Relaxed crystal structures

BaPtSi (P213), relaxed in PBEsol:
{"group": "P2_13", "cell": {"a": 6.617}, "sites": [["Ba", "4a", 0.1362, 0.1362, 0.1362], ["Pt", "4a", 0.4066, 0.4066, 0.4066], ["Si", "4a", 0.8461, 0.8461, 0.8461]]}

RbLaIr4Si4 (P4/mmm), relaxed in r2SCAN:
{"group": "P4/mmm", "cell": {"a": 4.127, "c": 11.796}, "sites": [["La", "1a", 0, 0, 0], ["Rb", "1d", 0.5, 0.5, 0.5], ["Ir", "4i", 0, 0.5, 0.2156], ["Si", "2h", 0.5, 0.5, 0.1151], ["Si", "2g", 0, 0, 0.3167]]}

RbLaIr4Ge2Si2 (P4/mmm), relaxed in r2SCAN:
{"group": "P4/mmm", "cell": {"a": 4.145, "c": 11.934}, "sites": [["La", "1a", 0, 0, 0], ["Rb", "1d", 0.5, 0.5, 0.5], ["Ir", "4i", 0, 0.5, 0.2103], ["Si", "2h", 0.5, 0.5, 0.1151], ["Ge", "2g", 0, 0, 0.3247]]}

CsLaIr4Ge2Si2 (P4/mmm), relaxed in r2SCAN:
{"group": "P4/mmm", "cell": {"a": 4.146, "c": 12.469}, "sites": [["La", "1a", 0, 0, 0], ["Cs", "1d", 0.5, 0.5, 0.5], ["Ir", "4i", 0, 0.5, 0.2008], ["Si", "2h", 0.5, 0.5, 0.1098], ["Ge", "2g", 0, 0, 0.3101]]}

CsLaIr4Ge2Si2 (P4/mmm), relaxed in PBEsol:
{"group": "P4/mmm", "cell": {"a": 4.119, "c": 12.205}, "sites": [["La", "1a", 0, 0, 0], ["Cs", "1d", 0.5, 0.5, 0.5], ["Ir", "4i", 0, 0.5, 0.2031], ["Si", "2h", 0.5, 0.5, 0.1086], ["Ge", "2g", 0, 0, 0.3162]]}

CsLaIr4Ge2Si2 (P4mm), relaxed in r2SCAN:
{"group": "P4mm", "cell": {"a": 4.151, "c": 12.563}, "sites": [["La", "1a", 0, 0, 0], ["Ge", "1b", 0.5, 0.5, 0.1041], ["Ir", "2c", 0.5, 0, 0.2083], ["Ge", "1a", 0, 0, 0.3118], ["Cs", "1b", 0.5, 0.5, 0.5063], ["Ir", "1a", 0, 0, 0.7017], ["Si", "2c", 0.5, 0, 0.7913], ["Ir", "1b", 0.5, 0.5, 0.8959]]}
